Relaxed structures from a DFT study of interstitial F at the coincidence interface of RuAl(110) with Si-terminated 3C-SiC(111)

They can include metastable forms and reference structures, such as a clean host or a free molecule. Learned potentials proposed many of the starting structures, and made any amorphous part.

A periodic cell (Al64FRu64), relaxed in r2SCAN:
129
Lattice="11.9321 0 0 0 11.9321 0 0 0 11.9321" pbc="T T T"
Ru 2.99 0.004 0.016
Ru 5.995 0.003 0.016
Ru 8.935 2.93 0.014
Ru 0.042 3.019 0.011
Ru 2.985 2.986 0.021
Ru 5.927 3.021 0.028
Ru 2.98 5.97 0.017
Ru 5.971 5.97 0.025
Ru 8.943 5.97 0.025
Ru 11.926 5.971 0.025
Ru 0.042 8.921 0.011
Ru 5.927 8.919 0.028
Ru 2.985 8.954 0.021
Ru 8.934 9.009 0.013
F 9.664 0.005 1.505
Al 1.502 1.494 1.515
Al 4.474 1.481 1.513
Al 7.384 1.551 1.515
Al 10.564 1.66 1.515
Al 1.508 4.495 1.514
Al 4.452 4.5 1.514
Al 7.471 4.467 1.514
Al 10.424 4.476 1.513
Al 1.508 7.444 1.514
Al 4.452 7.44 1.514
Al 7.47 7.473 1.514
Al 10.423 7.464 1.514
Al 10.563 10.28 1.514
Al 1.502 10.446 1.515
Al 7.384 10.389 1.515
Al 4.473 10.459 1.513
Ru 0.041 0.004 3.049
Ru 2.992 0.004 3.011
Ru 5.992 0.004 3.012
Ru 8.936 2.931 3.014
Ru 0.041 3.019 3.017
Ru 2.986 2.985 3.007
Ru 5.926 3.02 3.001
Ru 2.981 5.97 3.01
Ru 5.971 5.969 3.002
Ru 8.943 5.969 3.003
Ru 11.926 5.97 3.003
Ru 0.041 8.921 3.017
Ru 5.926 8.921 3.001
Ru 2.986 8.954 3.007
Ru 8.935 9.009 3.014
Ru 8.824 0.003 3.445
Al 1.502 1.499 4.52
Al 4.468 1.497 4.503
Al 10.532 1.588 4.521
Al 1.501 4.492 4.502
Al 4.462 4.491 4.5
Al 7.457 4.478 4.495
Al 10.428 4.477 4.49
Al 1.501 7.448 4.502
Al 4.463 7.449 4.499
Al 7.456 7.462 4.495
Al 10.428 7.463 4.489
Al 1.502 10.441 4.519
Al 4.468 10.443 4.502
Al 10.532 10.351 4.521
Al 7.331 1.616 4.562
Al 7.331 10.323 4.563
Ru 8.957 0.004 5.935
Ru 2.977 0.004 5.991
Ru 5.949 0.004 6.002
Ru 11.909 0.004 6.007
Ru 0.019 3.017 6.008
Ru 2.979 2.993 5.994
Ru 5.928 3.024 6.022
Ru 8.945 2.99 5.998
Ru 2.975 5.97 5.98
Ru 5.966 5.97 5.986
Ru 8.946 5.971 5.981
Ru 11.922 5.97 5.983
Ru 0.019 8.922 6.008
Ru 2.979 8.947 5.994
Ru 5.928 8.916 6.022
Ru 8.944 8.949 5.997
Al 1.491 1.491 7.481
Al 4.458 1.49 7.479
Al 7.45 1.492 7.48
Al 10.443 1.53 7.479
Al 1.501 4.503 7.48
Al 4.444 4.513 7.479
Al 7.466 4.492 7.48
Al 10.428 4.491 7.48
Al 1.502 7.437 7.48
Al 4.444 7.426 7.479
Al 7.465 7.447 7.48
Al 10.428 7.449 7.48
Al 1.491 10.45 7.481
Al 4.457 10.45 7.479
Al 7.451 10.448 7.479
Al 10.443 10.41 7.479
Ru 5.926 3.025 8.937
Ru 5.927 8.915 8.936
Ru 2.98 0.004 8.969
Ru 5.951 0.003 8.957
Ru 8.959 0.005 9.027
Ru 11.905 0.004 8.954
Ru 0.019 3.017 8.951
Ru 2.98 2.993 8.966
Ru 8.945 2.99 8.962
Ru 2.976 5.97 8.979
Ru 5.965 5.969 8.974
Ru 8.946 5.969 8.979
Ru 11.922 5.97 8.976
Ru 0.018 8.923 8.951
Ru 2.98 8.947 8.966
Ru 8.945 8.95 8.961
Al 1.503 1.5 10.438
Al 7.327 1.621 10.396
Al 10.533 1.589 10.441
Al 7.328 10.318 10.395
Al 1.502 10.441 10.438
Al 10.533 10.35 10.441
Al 4.469 1.497 10.459
Al 1.5 4.492 10.457
Al 4.462 4.49 10.461
Al 7.457 4.478 10.465
Al 10.428 4.476 10.47
Al 1.501 7.448 10.457
Al 4.463 7.45 10.461
Al 7.457 7.462 10.464
Al 10.428 7.464 10.47
Al 4.469 10.443 10.459
Ru 8.816 0.003 11.507
Ru 0.046 0.004 11.91

A periodic cell (Al64FRu64), relaxed in r2SCAN:
129
Lattice="11.9321 0 0 0 11.9321 0 0 0 11.9321" pbc="T T T"
Ru 5.981 3.002 0.013
Ru 8.939 3.001 0.011
Ru 0.011 6.019 0.039
Ru 2.979 6.019 0.039
Ru 6.004 6.021 0.037
Ru 8.915 6.023 0.038
Ru 0.011 11.916 0.039
Ru 2.979 11.917 0.038
Ru 6.005 11.914 0.037
Ru 8.914 11.913 0.038
Al 1.494 1.526 1.491
Al 4.482 1.508 1.495
Al 7.46 1.518 1.507
Al 10.44 1.508 1.494
Al 1.494 4.478 1.491
Al 4.482 4.495 1.495
Al 7.461 4.485 1.506
Al 10.439 4.495 1.494
Al 1.494 7.5 1.512
Al 4.481 7.488 1.501
Al 7.459 7.513 1.52
Al 10.441 7.487 1.501
Al 1.495 10.435 1.512
Al 4.48 10.448 1.501
Al 7.46 10.422 1.52
Al 10.44 10.448 1.501
Ru 0.002 0.019 2.979
Ru 2.987 0.02 2.979
Ru 5.975 0.013 2.984
Ru 8.946 0.013 2.984
Ru 2.993 3.001 2.973
Ru 5.969 3.002 2.986
Ru 8.952 3.002 2.983
Ru 11.928 3.002 2.973
Ru 0.002 5.984 2.979
Ru 2.987 5.984 2.979
Ru 5.975 5.99 2.985
Ru 8.946 5.991 2.984
Ru 2.992 8.967 2.984
Ru 5.96 8.968 2.988
Ru 8.961 8.967 2.988
Ru 11.929 8.968 2.984
Al 1.494 1.514 4.462
Al 4.501 1.506 4.462
Al 7.461 1.518 4.472
Al 10.419 1.506 4.462
Al 1.495 4.489 4.462
Al 4.5 4.497 4.463
Al 7.461 4.485 4.472
Al 10.419 4.497 4.462
Al 1.494 7.497 4.456
Al 4.484 7.489 4.464
Al 7.46 7.503 4.462
Al 10.438 7.489 4.464
Al 1.495 10.439 4.456
Al 4.483 10.446 4.464
Al 7.461 10.433 4.462
Al 10.437 10.447 4.464
Ru 3.029 3.001 5.925
Ru 11.891 3.002 5.92
Ru 2.995 6.018 5.921
Ru 5.991 6.015 5.943
Ru 8.93 6.015 5.943
Ru 11.927 6.016 5.921
Ru 2.995 11.918 5.92
Ru 5.991 11.92 5.942
Ru 8.93 11.921 5.943
Ru 11.926 11.919 5.92
Ru 5.987 3.002 5.989
Ru 8.935 3.001 5.993
Ru 0.004 8.968 5.971
Ru 2.985 8.968 5.971
Ru 5.963 8.968 5.974
Ru 8.958 8.967 5.975
Al 1.495 1.349 7.333
Al 1.497 4.654 7.333
Al 4.502 1.411 7.36
Al 10.422 1.411 7.36
Al 4.5 4.592 7.361
Al 10.421 4.593 7.36
Al 7.459 1.477 7.453
Al 7.46 4.527 7.453
Al 1.494 7.475 7.473
Al 4.471 7.472 7.468
Al 7.46 7.49 7.469
Al 10.451 7.471 7.468
Al 7.461 10.446 7.469
Al 1.494 10.461 7.473
Al 4.471 10.464 7.468
Al 10.45 10.465 7.468
F 1.485 3.002 8.244
Ru 5.907 3.002 8.938
Ru 9.015 3.001 8.935
Ru 5.959 8.969 8.95
Ru 8.962 8.967 8.949
Ru 5.979 0.016 8.951
Ru 8.94 0.018 8.951
Ru 2.992 0.076 8.961
Ru 11.927 0.075 8.962
Ru 2.993 5.929 8.961
Ru 11.928 5.927 8.962
Ru 5.98 5.986 8.951
Ru 8.941 5.987 8.951
Ru 0.003 8.968 8.953
Ru 2.985 8.967 8.952
Ru 3.435 3 9.069
Ru 11.478 3.003 9.079
Al 7.459 1.517 10.444
Al 7.46 4.487 10.445
Al 1.494 7.467 10.426
Al 4.476 7.473 10.439
Al 7.46 7.492 10.429
Al 10.445 7.474 10.439
Al 7.461 10.443 10.429
Al 1.495 10.468 10.426
Al 4.475 10.462 10.439
Al 10.444 10.462 10.439
Al 1.495 1.456 10.513
Al 1.497 4.548 10.513
Al 4.543 1.385 10.568
Al 10.378 1.38 10.571
Al 4.541 4.618 10.568
Al 10.376 4.624 10.572
Ru 2.993 3.002 11.902
Ru 11.929 3.002 11.9
Ru 0.004 8.968 11.925
Ru 2.985 8.967 11.925
Ru 5.965 8.968 11.93
Ru 8.956 8.967 11.931

A periodic cell (Al64FRu64), relaxed in r2SCAN:
129
Lattice="11.9321 0 0 0 11.9321 0 0 0 11.9321" pbc="T T T"
Ru 6.001 2.949 0.025
Ru 11.886 2.949 0.009
Ru 2.963 3.037 0.022
Ru 8.946 2.983 0.016
Ru 0.02 5.964 0.02
Ru 8.952 5.965 0.019
Ru 2.964 8.892 0.022
Ru 8.946 8.946 0.015
Ru 6.001 8.979 0.025
Ru 11.886 8.981 0.009
Ru 2.971 11.93 0.011
Ru 5.954 11.93 0.011
Ru 8.941 11.93 0.018
Ru 11.931 11.93 0.01
Ru 6.002 5.965 0.057
Ru 2.85 5.964 0.453
Al 1.484 1.49 1.503
Al 4.456 1.492 1.498
Al 7.461 1.476 1.51
Al 10.423 1.477 1.508
Al 4.56 4.38 1.529
Al 7.462 4.47 1.528
Al 10.428 4.472 1.51
Al 4.56 7.549 1.529
Al 7.462 7.459 1.528
Al 10.428 7.457 1.511
Al 1.485 10.438 1.504
Al 4.456 10.437 1.498
Al 7.461 10.452 1.51
Al 10.422 10.451 1.508
Al 1.358 4.351 1.571
Al 1.358 7.577 1.571
Ru 2.985 5.964 2.942
Ru 2.974 -0.001 2.989
Ru 11.888 2.944 3.03
Ru 2.972 2.978 3.005
Ru 5.979 2.951 3.016
Ru 8.939 2.976 3.002
Ru 5.937 5.964 3.015
Ru 8.937 5.964 2.999
Ru 11.909 5.964 3.01
Ru 2.973 8.951 3.006
Ru 5.979 8.978 3.016
Ru 8.939 8.953 3.002
Ru 11.888 8.984 3.03
Ru 5.95 11.931 2.991
Ru 8.935 11.931 2.989
Ru 11.926 11.93 2.994
Al 1.493 1.475 4.488
Al 4.456 1.478 4.488
Al 7.462 1.465 4.489
Al 10.404 1.455 4.487
Al 4.47 4.439 4.487
Al 1.479 4.477 4.488
Al 7.451 4.478 4.489
Al 10.417 4.478 4.488
Al 1.478 7.452 4.488
Al 4.471 7.49 4.487
Al 7.451 7.451 4.489
Al 10.418 7.45 4.487
Al 1.494 10.453 4.488
Al 4.456 10.451 4.488
Al 7.461 10.463 4.489
Al 10.404 10.474 4.487
Ru 11.887 2.944 5.945
Ru 11.886 8.986 5.945
Ru 2.973 2.978 5.97
Ru 5.978 2.952 5.96
Ru 8.94 2.975 5.974
Ru 2.986 5.965 6.035
Ru 5.932 5.965 5.962
Ru 8.94 5.965 5.977
Ru 11.911 5.964 5.965
Ru 2.973 8.95 5.97
Ru 5.978 8.977 5.96
Ru 8.94 8.953 5.974
Ru 2.974 11.93 5.987
Ru 5.95 11.931 5.984
Ru 8.936 11.93 5.987
Ru 11.925 11.93 5.983
Al 1.357 4.348 7.404
Al 4.559 4.38 7.449
Al 7.462 4.469 7.446
Al 4.56 7.549 7.449
Al 7.463 7.46 7.446
Al 1.356 7.581 7.404
Al 1.485 1.49 7.472
Al 4.456 1.493 7.478
Al 7.461 1.476 7.465
Al 10.423 1.478 7.469
Al 10.429 4.471 7.467
Al 10.429 7.457 7.467
Al 1.485 10.438 7.473
Al 4.456 10.437 7.478
Al 7.46 10.452 7.465
Al 10.422 10.451 7.47
Ru 2.844 5.964 8.519
Ru 6.007 5.964 8.918
Ru 5.954 -0.001 8.965
Ru 6.002 2.949 8.951
Ru 11.887 2.948 8.968
Ru 2.962 3.037 8.954
Ru 8.944 2.982 8.961
Ru 0.023 5.964 8.957
Ru 8.95 5.964 8.956
Ru 2.963 8.891 8.954
Ru 8.945 8.946 8.961
Ru 6.002 8.979 8.951
Ru 11.887 8.981 8.969
Ru 2.971 11.931 8.965
Ru 8.94 11.931 8.957
Ru 11.931 11.93 8.966
F 3.695 5.964 10.448
Al 1.498 1.501 10.455
Al 4.451 1.492 10.454
Al 7.468 1.473 10.455
Al 10.412 1.468 10.454
Al 4.592 4.307 10.454
Al 1.412 4.418 10.455
Al 7.462 4.474 10.455
Al 10.433 4.487 10.453
Al 10.434 7.442 10.453
Al 1.412 7.511 10.455
Al 7.462 7.455 10.455
Al 4.592 7.621 10.455
Al 1.498 10.427 10.454
Al 4.452 10.437 10.454
Al 7.468 10.456 10.454
Al 10.412 10.46 10.454

A periodic cell (Al64FRu64), relaxed in r2SCAN:
129
Lattice="11.9321 0 0 0 11.9321 0 0 0 11.9321" pbc="T T T"
Ru 5.977 0.012 0.02
Ru 0.011 2.983 0.003
Ru 5.976 2.962 0.02
Ru 0.011 11.921 0.003
Al 4.384 4.448 1.387
Al 7.569 4.448 1.386
Al 4.33 7.451 1.362
Al 7.624 7.452 1.361
Al 4.384 10.457 1.386
Al 7.569 10.457 1.385
Al 1.488 1.486 1.5
Al 4.451 1.486 1.482
Al 7.502 1.487 1.481
Al 10.465 1.487 1.499
Al 1.506 4.476 1.497
Al 10.447 4.476 1.496
Al 1.503 7.452 1.504
Al 10.45 7.453 1.503
Al 1.506 10.428 1.497
Al 10.447 10.428 1.496
F 5.978 7.454 2.286
Ru 2.993 0.005 2.98
Ru 8.96 0.005 2.979
Ru 0.011 2.989 2.978
Ru 2.993 2.968 2.98
Ru 5.977 3.043 2.964
Ru 8.96 2.968 2.98
Ru 0.01 5.96 2.982
Ru 3.051 5.954 2.991
Ru 8.902 5.954 2.991
Ru 0.01 8.945 2.982
Ru 3.051 8.951 2.991
Ru 8.902 8.951 2.99
Ru 0.01 11.916 2.978
Ru 5.977 11.861 2.963
Ru 5.976 5.503 3.1
Ru 5.976 9.405 3.101
Al 1.485 1.486 4.457
Al 4.493 1.486 4.472
Al 7.46 1.486 4.471
Al 10.467 1.486 4.456
Al 1.504 4.471 4.468
Al 10.449 4.47 4.468
Al 1.51 7.452 4.453
Al 4.431 7.452 4.543
Al 7.522 7.452 4.542
Al 10.443 7.452 4.453
Al 1.504 10.435 4.468
Al 10.448 10.435 4.468
Al 4.357 4.406 4.601
Al 7.597 4.406 4.6
Al 4.356 10.5 4.602
Al 7.598 10.499 4.601
Ru 5.977 5.955 5.931
Ru 5.977 8.95 5.93
Ru 2.956 0.033 5.998
Ru 5.977 0.007 5.972
Ru 8.997 0.033 5.998
Ru 2.956 2.94 5.997
Ru 8.997 2.94 5.997
Ru 0.01 2.982 5.96
Ru 5.977 2.966 5.971
Ru 0.01 5.962 5.955
Ru 2.959 5.969 6
Ru 8.995 5.969 6
Ru 0.01 8.943 5.954
Ru 2.959 8.936 6
Ru 8.995 8.935 6
Ru 0.01 11.923 5.96
Al 1.465 1.486 7.481
Al 4.494 1.486 7.466
Al 7.459 1.486 7.467
Al 10.488 1.486 7.482
Al 1.491 4.466 7.461
Al 4.483 4.465 7.455
Al 7.471 4.465 7.455
Al 10.462 4.466 7.462
Al 1.477 7.452 7.474
Al 4.501 7.452 7.452
Al 7.453 7.452 7.453
Al 10.476 7.452 7.475
Al 1.491 10.439 7.461
Al 4.483 10.44 7.455
Al 7.471 10.44 7.455
Al 10.462 10.439 7.462
Ru 2.988 0 8.945
Ru 8.965 0.001 8.946
Ru 0.011 2.987 8.948
Ru 2.988 2.972 8.944
Ru 5.976 2.978 8.945
Ru 8.965 2.972 8.945
Ru 0.011 5.953 8.945
Ru 2.994 5.959 8.94
Ru 5.976 5.953 8.935
Ru 8.959 5.959 8.94
Ru 2.994 8.945 8.939
Ru 8.959 8.946 8.94
Ru 0.011 8.951 8.945
Ru 5.976 8.951 8.934
Ru 0.011 11.917 8.949
Ru 5.977 11.927 8.946
Al 1.475 1.486 10.422
Al 4.493 1.486 10.434
Al 7.459 1.487 10.434
Al 10.479 1.486 10.422
Al 4.48 4.445 10.424
Al 7.473 4.445 10.424
Al 1.49 4.463 10.425
Al 10.464 4.463 10.425
Al 1.482 7.453 10.415
Al 4.489 7.453 10.423
Al 7.464 7.453 10.423
Al 10.472 7.453 10.416
Al 1.49 10.441 10.425
Al 10.464 10.441 10.425
Al 4.48 10.459 10.424
Al 7.473 10.459 10.424
Ru 2.962 0.018 11.904
Ru 8.991 0.018 11.904
Ru 2.962 2.955 11.905
Ru 8.991 2.955 11.904
Ru 5.977 5.916 11.883
Ru 0.011 5.962 11.931
Ru 2.96 5.954 11.882
Ru 8.993 5.953 11.881
Ru 0.011 8.943 11.931
Ru 2.961 8.951 11.883
Ru 5.976 8.988 11.885
Ru 8.993 8.951 11.882

A periodic cell (Al78C80FRu78Si80), relaxed in r2SCAN with the first 66 atoms held:
317
Lattice="-8.9482 8.4365 0 -5.9655 -12.6547 0 -0.5415 -0.1772 22.9711" pbc="T T T"
Si -8.289 -10.577 20.204
Si -5.266 -9.76 20.234
Si -10.53 -8.459 20.198
Si -4.512 -6.818 20.2
Si -12.781 -6.377 20.186
Si -9.772 -5.571 20.23
Si -6.78 -4.674 20.187
Si -14.988 -4.277 20.176
Si -3.815 -3.89 20.176
Si -11.979 -3.455 20.225
Si -9.026 -2.583 20.207
Si -6.049 -1.75 20.206
Si -3.044 -0.958 20.249
Si -11.249 -0.465 20.199
Si -8.294 0.38 20.213
Si -5.274 1.254 20.211
Si -10.504 2.497 20.154
Si -7.533 3.328 20.23
Si -9.776 5.386 20.202
Si -7.515 -7.658 20.253
C -7.003 -9.369 20.807
C -9.242 -7.257 20.842
C -3.278 -5.556 20.793
C -11.516 -5.171 20.834
C -8.513 -4.281 20.769
C -5.529 -3.414 20.829
C -2.553 -2.675 20.818
C -10.742 -2.168 20.755
C -12.961 -0.067 20.777
C -10.011 0.809 20.804
C -7.011 1.589 20.839
C -9.258 3.713 20.79
C -6.299 4.602 20.774
C -8.579 6.693 20.828
C -6.235 -6.356 20.936
C -13.73 -3.068 20.883
C -7.768 -1.312 20.882
C -4.812 -0.457 20.858
C -1.851 0.372 20.894
C -4.04 2.533 20.858
Ru -6.372 -0.106 22.499
Ru -6.388 -4.475 22.636
Ru -15.377 -4.432 22.608
Ru -3.488 -0.151 22.619
Ru -9.481 -8.559 22.699
Ru -6.478 -8.618 22.744
Ru -3.326 -4.41 22.695
Ru -9.369 -4.341 22.678
Ru -9.439 -0.077 22.74
Al -11.008 1.851 22.734
Al -10.937 -6.439 22.801
Ru -12.351 -4.352 22.76
Al -4.968 -2.362 22.795
Al -2.024 -2.256 22.817
Al -10.909 -2.214 22.808
Al -7.884 -2.237 22.832
Al -7.847 1.945 22.787
Ru -6.439 4.141 22.818
Al -7.944 6.161 22.79
Al -7.885 -10.7 22.891
Al -7.975 -6.51 22.857
Al -4.991 -6.472 22.894
Al -13.923 -2.303 22.874
Ru -12.575 -0.149 22.872
Al -4.851 2.02 22.853
Ru -9.382 3.953 22.886
Al -7.362 -4.183 1.825
Al -4.381 -4.202 1.83
Ru -5.874 -2.085 1.832
Al -4.414 0.02 1.845
Ru -5.872 2.128 1.849
Ru -8.893 2.178 1.819
Ru -8.879 6.322 1.832
Ru -5.894 -10.545 1.904
Al -10.313 -8.41 1.899
Al -7.406 -8.408 1.856
Ru -11.853 -6.302 1.891
Ru -8.89 -6.268 1.885
Ru -5.908 -6.301 1.925
Al -13.35 -4.202 1.895
Al -10.394 -4.17 1.906
Ru -11.862 -2.059 1.884
Ru -8.862 -2.085 1.856
Ru -2.926 -2.063 1.859
Al -10.322 0.02 1.903
Al -7.367 0.028 1.855
Al -1.387 0.002 1.883
Ru -11.857 2.107 1.898
Ru -2.887 2.097 1.9
Al -10.444 4.255 1.948
Al -4.462 -8.419 1.973
Al -7.347 4.248 1.981
Ru -5.873 -4.19 3.949
Al -7.349 -10.543 4.017
Ru -8.848 -8.425 3.972
Ru -5.892 -8.425 3.998
Al -10.356 -6.305 4
Al -7.38 -6.301 4
Al -4.386 -6.311 4.027
Ru -14.826 -4.214 3.987
Ru -11.862 -4.201 3.992
Ru -8.859 -4.184 3.96
Ru -2.93 -4.196 3.994
Al -13.334 -2.088 4.022
Al -10.366 -2.079 3.99
Al -7.368 -2.077 3.974
Al -4.384 -2.079 3.991
Al -1.412 -2.093 3.992
Ru -11.843 0.03 4.011
Ru -8.861 0.036 3.974
Ru -5.884 0.022 3.953
Ru -2.894 0.012 3.977
Al -10.356 2.135 4.007
Al -7.399 2.136 3.971
Al -4.394 2.124 3.992
Ru -8.888 4.238 3.994
Ru -5.869 4.235 3.981
Al -7.391 6.336 3.987
Al -10.361 -8.42 6.042
Al -7.315 -8.43 6.045
Al -10.353 -4.195 6.048
Al -7.363 -4.187 6.039
Ru -5.852 -10.536 6.142
Al -4.385 -8.41 6.106
Ru -11.863 -6.305 6.088
Ru -8.836 -6.302 6.084
Ru -5.872 -6.305 6.126
Al -13.343 -4.199 6.102
Al -4.382 -4.198 6.099
Ru -11.84 -2.077 6.141
Ru -8.874 -2.075 6.083
Ru -5.865 -2.092 6.085
Ru -2.882 -2.093 6.138
Al -10.354 0.034 6.1
Al -7.37 0.024 6.076
Al -4.386 0.011 6.056
Al -1.387 0.007 6.097
Ru -11.841 2.145 6.148
Ru -8.876 2.146 6.135
Ru -5.902 2.128 6.071
Ru -2.874 2.102 6.081
Al -10.372 4.241 6.1
Al -7.378 4.237 6.055
Ru -8.867 6.334 6.134
Ru -8.775 -8.426 8.036
Al -10.323 -6.299 8.118
Ru -8.861 -4.189 8.117
Al -7.374 -2.077 8.119
Al -4.391 2.121 8.065
Al -7.336 -10.565 8.204
Ru -5.862 -8.389 8.235
Ru -14.822 -4.237 8.236
Ru -11.817 -4.197 8.174
Ru -5.901 -4.231 8.17
Al -4.379 -2.133 8.221
Al -10.358 -2.047 8.233
Ru -5.837 0.003 8.156
Ru -2.898 -0.042 8.21
Ru -11.849 0.088 8.241
Ru -8.856 0.051 8.199
Al -7.355 2.124 8.228
Ru -5.905 4.249 8.16
Ru -8.854 4.259 8.209
Al -7.364 -6.31 8.254
Al -4.398 -6.294 8.289
Ru -2.878 -4.188 8.264
Al -13.293 -2.075 8.273
Al -1.392 -2.099 8.321
Al -10.338 2.147 8.318
Al -7.371 6.371 8.266
Al -10.179 -8.384 9.867
Al -4.49 -4.208 10.147
Al -7.413 -8.503 10.177
Al -7.473 -4.191 10.155
Al -13.222 -4.125 10.189
Al -10.273 -4.074 10.182
Al -7.249 0.048 10.188
Al -1.448 0.025 10.237
Al -10.366 0.08 10.234
Al -10.242 4.206 10.219
Al -7.404 4.282 10.175
Ru -5.853 -10.54 10.35
Al -4.406 -8.434 10.278
Ru -11.79 -6.286 10.329
Ru -5.96 -2.121 10.256
Ru -8.8 -2.046 10.295
Al -4.399 -0.154 10.265
Ru -5.676 2.024 10.26
Ru -2.922 2.052 10.256
Ru -8.985 -6.288 10.351
Ru -11.786 -2.053 10.451
Ru -8.739 2.088 10.54
Ru -11.936 2.214 10.633
Ru -6.029 -6.269 10.758
Ru -8.807 6.545 10.794
Ru -2.88 -2.313 10.865
F -4.978 3.998 11.425
Si -10.417 2.409 12.533
Si -8.328 -10.531 12.571
Si -5.386 -9.761 12.577
Si -7.642 -7.574 12.623
Si -4.534 -6.82 12.597
Si -12.76 -6.362 12.575
Si -9.766 -5.528 12.563
Si -15.031 -4.19 12.627
Si -3.872 -3.781 12.65
Si -12.014 -3.292 12.613
Si -9.059 -2.541 12.62
Si -6.088 -1.662 12.572
Si -11.334 -0.578 12.632
Si -8.353 0.484 12.646
Si -5.382 1.295 12.628
Si -7.663 3.259 12.639
Si -6.801 -4.634 12.661
Si -3.135 -0.778 12.704
Si -9.832 5.437 12.67
Si -10.612 -8.477 13.056
C -3.302 -5.508 13.134
C -6.321 -6.359 13.196
C -11.525 -5.057 13.198
C -2.607 -2.52 13.222
C -8.551 6.727 13.185
C -7.102 -9.269 13.27
C -8.542 -4.248 13.275
C -5.574 -3.374 13.289
C -13.772 -2.982 13.302
C -7.81 -1.249 13.265
C -4.857 -0.397 13.296
C -13.06 -0.069 13.265
C -1.848 0.431 13.286
C -10.094 0.745 13.308
C -9.351 3.768 13.318
C -9.346 -7.203 13.352
C -10.747 -2.167 13.402
C -7.079 1.656 13.384
C -4.094 2.491 13.38
C -6.409 4.604 13.351
Si -6.303 -6.373 15.147
Si -3.316 -5.54 15.105
Si -11.533 -5.087 15.128
Si -8.562 6.711 15.144
Si -7.077 -9.296 15.16
Si -9.302 -7.195 15.235
Si -8.548 -4.245 15.162
Si -5.576 -3.396 15.165
Si -13.777 -2.983 15.171
Si -2.613 -2.55 15.164
Si -10.775 -2.154 15.227
Si -7.811 -1.278 15.162
Si -4.843 -0.426 15.181
Si -13.039 -0.056 15.153
Si -1.844 0.41 15.175
Si -10.059 0.777 15.176
Si -7.069 1.657 15.223
Si -4.077 2.483 15.248
Si -9.329 3.755 15.183
Si -6.375 4.61 15.226
C -5.053 -5.109 15.734
C -6.564 -10.992 15.794
C -8.793 -8.891 15.842
C -5.814 -8.055 15.789
C -11.057 -6.778 15.799
C -8.031 -5.942 15.792
C -13.28 -4.691 15.762
C -10.279 -3.858 15.817
C -7.299 -2.982 15.79
C -4.328 -2.131 15.786
C -12.525 -1.736 15.81
C -1.348 -1.304 15.764
C -9.53 -0.889 15.829
C -6.561 -0.034 15.832
C -3.57 0.794 15.838
C -11.794 1.218 15.767
C -8.819 2.064 15.803
C -5.823 2.923 15.839
C -11.065 4.185 15.758
C -8.094 5.027 15.811
Si -6.553 -10.996 17.683
Si -8.783 -8.888 17.722
Si -5.799 -8.065 17.695
Si -11.041 -6.787 17.692
Si -8.029 -5.953 17.696
Si -5.052 -5.118 17.65
Si -13.268 -4.688 17.667
Si -10.276 -3.852 17.704
Si -7.294 -2.99 17.68
Si -4.32 -2.151 17.686
Si -12.512 -1.736 17.693
Si -1.34 -1.318 17.683
Si -9.528 -0.885 17.696
Si -6.553 -0.034 17.71
Si -3.566 0.799 17.717
Si -11.778 1.21 17.663
Si -8.794 2.057 17.686
Si -5.808 2.923 17.71
Si -11.047 4.17 17.664
Si -8.065 5.01 17.699
C -8.283 -10.595 18.326
C -5.292 -9.767 18.32
C -10.523 -8.47 18.308
C -7.516 -7.631 18.342
C -4.557 -6.797 18.3
C -12.786 -6.375 18.299
C -9.772 -5.548 18.324
C -6.775 -4.692 18.289
C -15.013 -4.263 18.29
C -3.825 -3.848 18.278
C -12.022 -3.441 18.311
C -9.014 -2.581 18.314
C -6.045 -1.73 18.32
C -3.071 -0.901 18.34
C -11.261 -0.47 18.291
C -8.283 0.371 18.324
C -5.293 1.231 18.33
C -10.533 2.476 18.272
C -7.544 3.312 18.318
C -9.796 5.426 18.298
